Relaxed surfaces of Bi12PdTa3O27F (P1)

Miller indices refer to the conventional cell with roughly a = 7.9 Å, b = 10.9 Å, c = 7.6 Å, alpha = 90.1°, beta = 90.5°, gamma = 89.7°. A slab's termination, or an adsorbate's site, needn't be the most stable one. Unless it was free, the lattice is the bulk crystal's, which may come from another functional.

A (001) slab (24 Bi, 2 F, 54 O, 2 Pd and 6 Ta atoms), relaxed in r2SCAN with the first 36 atoms held:
88
Lattice="7.9109 0 0 0.0526 10.8863 0 0 0 28.9195" pbc="T T F"
O 2.41 1.172 11.351
O 5.294 1.357 11.373
O 6.323 6.579 11.406
Bi 0.389 0.059 11.653
Ta 0.101 5.347 11.699
Bi 4.379 5.455 11.745
Pd 4 10.784 11.667
O 2.454 9.511 12.003
O 5.505 9.456 11.975
O 1.553 4.131 12.068
O 6.494 4.078 12.076
O 0.146 1.595 13.198
O 4.036 6.882 13.3
Bi 5.986 2.573 13.549
F 3.967 0.485 13.634
Bi 2.149 2.662 13.579
O 0.039 5.913 13.642
Bi 1.964 8.037 13.554
Bi 6.064 8.121 13.6
O 4.118 3.934 13.785
O 0.106 9.309 13.803
O 2.887 9.324 15.116
O 6.863 3.782 15.179
O 1.701 4.1 15.223
O 5.608 9.608 15.2
Bi 3.642 5.24 15.517
Ta 7.877 5.385 15.532
Bi 7.585 10.687 15.549
Ta 3.966 10.774 15.707
O 2.569 1.232 15.859
O 5.454 1.158 15.909
O 1.534 6.609 15.891
O 6.479 6.593 15.927
O 3.966 3.755 17.068
O 7.87 9.307 17.134
O 0.021 1.389 17.543
O 6.83 3.972 7.404
O 2.811 9.36 7.562
O 5.652 9.544 7.693
O 1.755 4.103 7.753
Bi 3.548 5.347 7.927
Bi 7.475 10.761 7.902
O 1.652 6.573 8.036
O 2.847 1.261 8.122
Ta 0.049 5.186 8.101
Ta 4.018 10.619 8.123
O 5.589 1.099 8.176
O 6.795 6.661 8.316
O 3.982 3.781 9.42
O 7.868 9.282 9.442
Bi 2.045 2.629 9.499
Bi 2.035 8.121 9.483
O 7.909 1.189 9.635
Bi 5.983 2.593 9.643
Bi 5.946 8.09 9.644
O 3.857 6.622 9.699
O 0.026 4.591 9.879
O 3.954 10.078 9.901
O 1.133 6.873 11.248
Bi 6.083 2.642 17.341
Bi 1.894 2.686 17.352
Bi 2.119 8.082 17.379
O 0.053 4.86 17.546
Bi 5.8 8.099 17.471
O 3.956 10.206 17.514
O 3.938 6.882 17.561
O 1.429 6.81 19.094
O 2.484 1.276 19.203
O 5.431 1.259 19.153
O 6.365 6.69 19.199
Bi 0.329 10.689 19.311
Bi 4.302 5.249 19.375
Pd 3.987 10.745 19.404
Ta 0.082 5.284 19.49
O 5.448 9.386 19.61
O 2.412 9.535 19.684
O 1.452 3.995 19.814
O 6.493 4.06 19.87
O 0.068 1.462 20.72
O 4.006 3.44 20.754
O 3.958 6.709 20.818
O 7.915 8.949 20.781
Bi 5.883 2.282 20.99
Bi 1.819 7.735 21.031
Bi 6.059 7.88 21.046
Bi 2.134 2.394 21.056
O 0.108 6.158 21.211
F 3.965 0.407 21.313

A (001) slab (24 Bi, 2 F, 54 O, 2 Pd and 6 Ta atoms), relaxed in r2SCAN with the first 35 atoms held:
88
Lattice="7.9109 0 0 0.0526 10.8863 0 0 0 30.4015" pbc="T T F"
O 2.41 1.172 12.833
O 1.139 6.948 12.832
O 5.294 1.357 12.856
O 6.323 6.579 12.888
Bi 0.389 0.059 13.136
Pd 4 10.784 13.149
Ta 0.101 5.347 13.181
Bi 4.379 5.455 13.227
O 2.454 9.511 13.486
O 5.505 9.456 13.457
O 1.553 4.131 13.55
O 6.494 4.078 13.558
O 0.146 1.595 14.68
O 4.036 6.882 14.782
Bi 5.986 2.573 15.031
Bi 1.964 8.037 15.036
F 3.967 0.485 15.116
Bi 2.149 2.662 15.061
O 0.039 5.913 15.124
Bi 6.064 8.121 15.082
O 4.118 3.934 15.267
O 0.106 9.309 15.285
O 2.887 9.324 16.598
O 6.863 3.782 16.661
O 1.701 4.1 16.705
O 5.608 9.608 16.682
Bi 3.642 5.24 16.999
Ta 7.877 5.385 17.014
Bi 7.585 10.687 17.031
Ta 3.966 10.774 17.189
O 2.569 1.232 17.341
O 5.454 1.158 17.391
O 1.534 6.609 17.373
O 6.479 6.593 17.409
O 3.966 3.755 18.55
F 4.21 0.041 7.519
O 6.775 4.405 8.737
O 1.695 4.171 9.248
O 2.516 9.486 9.227
Bi 3.498 5.369 9.375
O 5.542 9.347 9.434
Ta 3.922 10.666 9.357
Bi 7.391 10.677 9.454
Ta 0.043 5.369 9.647
O 5.605 1.009 9.733
O 1.738 6.642 9.657
O 2.925 1.323 9.819
O 6.898 6.889 10.088
O 3.905 4.008 10.975
O 7.908 1.279 11.086
Bi 1.994 2.717 11.084
Bi 2.067 8.248 11.113
Bi 5.968 2.523 11.175
O 4.009 6.985 11.204
O 7.667 9.401 11.168
Bi 5.818 8.243 11.32
O 7.895 4.576 11.361
O 4.065 10.031 11.379
O 7.867 9.314 18.606
O 0.033 1.469 18.831
Bi 6.086 2.637 18.843
Bi 2.13 8.124 18.844
Bi 1.903 2.678 18.857
O 4 10.042 18.869
O 0.064 4.882 19.027
O 3.93 6.903 19.019
Bi 5.737 8.213 19.021
O 1.418 6.872 20.589
O 5.47 1.298 20.691
O 6.342 6.699 20.706
O 2.493 1.352 20.785
Bi 4.319 5.282 20.863
Bi 0.4 10.687 20.882
Ta 0.08 5.351 20.978
O 5.424 9.359 21.141
Pd 4 10.823 21.069
O 1.46 4.069 21.33
O 2.399 9.609 21.32
O 6.524 4.081 21.374
O 0.091 1.476 22.267
O 4.032 3.508 22.279
O 3.943 6.747 22.293
O 7.913 9.026 22.307
Bi 5.916 2.318 22.47
Bi 1.845 7.783 22.532
Bi 2.135 2.491 22.556
Bi 6.064 7.903 22.554
O 0.091 6.209 22.699

A (011) slab (24 Bi, 2 F, 54 O, 2 Pd and 6 Ta atoms), relaxed in r2SCAN with the first 37 atoms held:
88
Lattice="7.9109 0 0 0.068 13.3314 0 0 0 26.7819" pbc="T T F"
O 0.089 6.626 11.168
O 2.454 3.124 11.306
O 5.505 3.096 11.251
Bi 1.964 1.027 11.727
Bi 3.71 10.941 11.725
Bi 6.064 1.07 11.814
Pd 4 4.36 11.763
Bi 0.442 4.499 11.845
Bi 6.062 7.697 11.794
Bi 1.978 7.774 11.802
Ta 7.945 11.051 11.821
O 4.034 8.834 12.139
O 2.462 5.584 12.237
O 5.346 5.723 12.362
O 0.106 1.925 12.663
O 1.602 11.846 12.818
O 6.547 11.813 12.838
O 0.157 9.433 13.072
O 2.887 1.182 13.746
F 4.02 3.709 13.71
O 5.608 1.366 13.978
O 0.198 4.868 13.992
O 6.547 7.544 14.501
O 1.606 7.593 14.526
O 3.96 11.008 14.469
Bi 6.039 5.466 14.842
Bi 7.585 2.048 14.883
Bi 2.202 5.522 14.917
Ta 0.153 8.8 14.923
Bi 2.108 12.182 14.939
Bi 4.431 8.861 15.023
Bi 5.878 12.11 15.041
Ta 3.966 2.029 15.063
O 7.87 0.007 15.386
O 6.376 9.976 15.392
O 1.191 10.309 15.558
O 4.171 6.444 15.817
F 4.066 7.946 7.375
O 2.733 5.43 7.693
O 5.618 5.603 7.937
O 6.56 12.021 8.097
O 1.459 11.935 8.305
O 0.167 9.057 8.361
O 3.838 2.175 8.49
Ta 3.952 6.437 8.592
Bi 2.083 9.872 8.625
Bi 6.089 9.911 8.592
O 0.967 1.394 8.698
Bi 2.151 3.366 8.848
Bi 7.487 6.468 8.782
Ta 0.087 13.113 8.84
Bi 4.419 13.261 8.776
Bi 5.753 3.333 8.996
O 6.244 0.981 9.197
O 7.753 4.425 9.455
O 4.227 10.977 9.582
O 5.699 7.458 9.673
O 2.785 7.438 9.781
O 4.031 4.781 9.885
O 6.796 10.154 10.588
O 0.142 12.704 10.665
O 1.741 10.186 10.761
O 3.995 0.213 10.853
O 3.942 0.402 16.021
O 5.505 2.905 15.99
O 2.614 2.993 15.958
O 6.955 5.643 16.79
O 0.073 8.448 16.871
O 1.792 5.677 17.036
O 4.098 8.817 17.096
O 0.108 2.149 17.251
O 5.341 11.919 17.366
O 2.325 12.163 17.396
Bi 1.792 9.739 17.845
Bi 3.7 6.584 17.946
Pd 3.987 13.288 17.876
Bi 0.515 0.115 17.967
Bi 5.904 3.161 18.126
Bi 1.966 3.377 18.08
Bi 6.292 9.612 18.056
O 4.01 4.22 18.241
Ta 0.09 6.506 18.194
O 2.382 1.182 18.48
O 5.351 1.152 18.469
O 1.738 7.586 18.701
O 0.103 10.694 18.651
O 6.614 7.599 18.944
O 0.213 5.07 19.271

A (010) slab (12 Bi, 1 F, 27 O, 1 Pd and 3 Ta atoms), relaxed in r2SCAN with the first 18 atoms held:
44
Lattice="7.6662 0 0 -0.0159 7.9109 0 0 0 27.9559" pbc="T T F"
O 2.054 0.058 11.769
O 7.47 6.338 12.429
O 4.298 1.558 12.471
O 4.324 6.503 12.456
O 6.126 3.919 12.739
O 1.701 4.054 12.737
O 7.424 1.154 12.797
Bi 1.956 1.984 13.893
Bi 5.835 2.067 13.969
Bi 5.952 5.837 13.97
Bi 1.994 6.084 13.977
O 2.206 0.126 15.166
O 3.513 2.909 15.184
O 5.521 7.896 15.172
O 0.366 5.521 15.307
O 0.401 2.47 15.362
O 3.591 5.631 15.469
O 5.891 3.997 16.027
O 1.903 0.197 7.755
Bi 2.013 6.185 8.498
Bi 1.932 2.085 8.57
O 3.587 6.749 9.711
O 0.499 6.506 9.944
O 0.482 1.614 10.005
O 3.483 1.784 10.015
O 2.078 4.165 9.97
O 5.88 0.125 10.754
Ta 0.066 0.153 11.161
Bi 0.118 4.494 11.222
Ta 3.94 7.865 11.215
Bi 3.649 3.578 11.261
Bi 7.449 0.438 16.614
Pd 0.068 4.033 16.629
Bi 3.899 7.519 16.642
Ta 4.056 3.977 16.664
F 2.041 4.061 17.209
O 7.339 2.387 17.825
O 7.469 5.601 17.837
O 5.823 0.135 17.936
O 4.397 5.56 17.886
O 4.294 2.649 17.982
Bi 5.833 2.115 19.319
Bi 6.015 5.92 19.255
O 5.96 4.026 20.063

A (01-1) slab (24 Bi, 2 F, 54 O, 2 Pd and 6 Ta atoms), relaxed in r2SCAN with the first 37 atoms held:
88
Lattice="7.9109 0 0 0.0371 13.298 0 0 0 27.2001" pbc="T T F"
O 3.932 2.84 11.305
O 5.294 5.414 11.376
O 7.832 1.932 11.5
O 2.41 5.25 11.464
O 4.118 8.91 11.861
O 1.534 12.31 12.039
O 6.479 12.317 12.078
Bi 2.003 1.121 12.438
Bi 0.389 4.515 12.353
Bi 2.149 7.752 12.426
Bi 5.773 1.193 12.54
Pd 3.948 4.39 12.457
Bi 5.986 7.662 12.453
Bi 3.642 10.975 12.523
Ta 7.877 11.103 12.452
O 0.146 6.66 12.73
O 1.701 9.874 12.94
O 6.863 9.589 13.087
O 3.854 0.283 13.386
O 2.401 3.544 13.466
O 5.452 3.483 13.474
F 3.967 6.004 13.726
O 1.086 1.073 14.41
O 0.089 11.735 14.397
O 3.966 10.655 14.646
O 6.27 0.804 14.668
O 0.053 4.417 15.053
O 2.569 7.898 15.113
O 5.454 7.866 15.197
Bi 1.91 9.981 15.531
Bi 4.326 0.081 15.593
Bi 1.912 3.234 15.582
Bi 6.012 3.329 15.572
Bi 5.994 9.947 15.601
Ta 0.085 13.265 15.617
Bi 7.533 6.549 15.685
Ta 3.914 6.712 15.764
F 4.079 1.466 7.646
O 0.027 7.28 8.172
O 1.284 9.959 8.319
O 6.281 9.809 8.644
O 2.621 3.565 8.915
O 4.008 6.363 8.934
O 7.857 13.118 9.003
O 5.559 3.395 9.081
Ta 0.067 8.793 9.161
Bi 2.007 5.604 9.28
Bi 7.446 2.048 9.413
Ta 3.855 2.233 9.39
Bi 5.931 5.477 9.369
Bi 1.786 11.847 9.401
Bi 4.457 8.921 9.452
Bi 6.128 12.085 9.662
O 2.744 0.838 9.993
O 5.566 1.006 9.954
O 3.826 10.962 10.043
O 0.056 4.718 10.165
O 6.338 7.999 10.402
O 1.396 8.063 10.452
O 0.055 10.667 10.572
O 5.524 5.444 15.859
O 2.671 5.255 16.265
O 4.034 2.113 16.423
O 0.08 8.913 16.482
O 7.903 1.722 16.749
O 6.448 12.492 16.682
O 1.456 12.564 16.761
O 3.904 7.098 17.556
O 2.383 9.894 17.742
O 5.312 10.008 17.656
O 7.527 6.369 17.814
O 3.997 13.178 18.048
O 1.967 3.183 18.141
Bi 2.487 5.578 18.55
Ta 0.227 2.007 18.625
Pd 3.916 8.843 18.641
Bi 0.412 8.852 18.629
Bi 3.706 1.986 18.659
Bi 6.05 11.984 18.751
Bi 2.124 12.064 18.764
O 0.116 11.071 18.901
O 4.388 4.788 18.975
O 6.943 0.659 19.146
O 7.284 3.505 19.16
O 1.792 0.971 19.361
Bi 6.145 5.899 19.444
O 2.323 7.852 19.389
O 5.4 7.879 19.565

A (1-10) slab (24 Bi, 2 F, 54 O, 2 Pd and 6 Ta atoms), relaxed in r2SCAN with the first 38 atoms held:
88
Lattice="7.6662 0 0 0.045 13.488 0 0 0 27.5861" pbc="T T F"
O 3.666 4.466 11.451
O 6.155 0.927 11.582
O 1.73 0.849 11.693
O 1.651 7.413 11.674
O 5.997 7.638 11.696
Bi 3.953 2.399 12.345
Bi 4.007 9.163 12.311
Bi 6.026 12.289 12.404
Bi 5.847 5.471 12.451
Bi 2.068 12.138 12.598
Bi 2.025 5.367 12.662
Bi 0.179 1.803 12.812
Bi 0.11 8.514 12.778
O 5.595 10.104 13.356
O 2.224 3.178 13.5
O 5.507 3.401 13.483
O 2.264 10.026 13.473
O 7.544 13.237 13.717
O 4.308 6.266 13.845
O 7.466 6.424 13.751
O 4.398 13.119 13.835
O 0.459 8.483 15.249
O 0.509 1.665 15.333
F 2.082 6.051 15.414
O 2.112 12.807 15.424
Pd 0.116 6.544 15.745
Ta 4.156 6.557 15.724
O 3.572 8.367 15.708
Bi 5.893 9.845 15.746
Bi 2.014 9.956 15.724
O 7.482 11.33 15.701
Ta 4.004 13.269 15.677
O 3.612 1.675 15.805
Bi 5.877 3.115 15.787
Bi 1.987 3.174 15.811
Ta 0.171 13.233 15.808
O 7.482 4.571 15.97
O 5.914 0.191 16.133
O 4.407 4.078 7.573
O 4.54 10.83 7.634
F 2.079 10.698 9.138
O 1.998 4.033 9.191
Ta 3.989 4.393 9.238
O 0.413 6.277 9.172
O 0.398 13.107 9.243
O 7.39 2.543 9.345
Ta 4.143 11.161 9.303
Bi 5.866 1.022 9.419
O 3.613 6.362 9.414
O 3.569 13.042 9.422
Bi 1.955 0.989 9.464
Bi 1.946 7.713 9.487
Bi 5.862 7.752 9.508
Pd 0.099 11.17 9.56
Ta 0.175 4.39 9.663
O 7.476 9.195 9.683
O 5.92 4.885 9.814
O 4.284 2.462 9.944
O 5.938 11.692 9.943
O 4.318 9.245 9.964
O 0.416 4.393 11.511
O 0.445 11.246 11.46
O 3.677 11.219 11.492
O 5.96 7.04 16.13
O 4.353 4.607 16.191
O 4.362 11.346 16.214
O 3.586 6.486 17.662
O 0.46 13.43 17.745
O 0.375 6.724 17.751
O 3.616 13.248 17.761
O 6.336 9.772 17.923
O 1.596 2.76 18.004
O 6.137 2.972 18.023
O 1.691 9.686 18.007
Bi 6.113 0.613 18.714
Bi 3.959 4.557 18.676
Bi 6.176 7.423 18.712
Bi 3.953 11.293 18.676
Bi 2.014 7.376 19.112
Bi 2.003 0.63 19.204
Bi 0.09 3.632 19.246
Bi 0.175 10.409 19.305
O 5.71 5.438 19.486
O 5.749 12.148 19.534
O 2.172 5.348 19.707
O 2.162 12.057 19.74
O 7.641 1.489 19.988
O 0.052 8.212 19.986
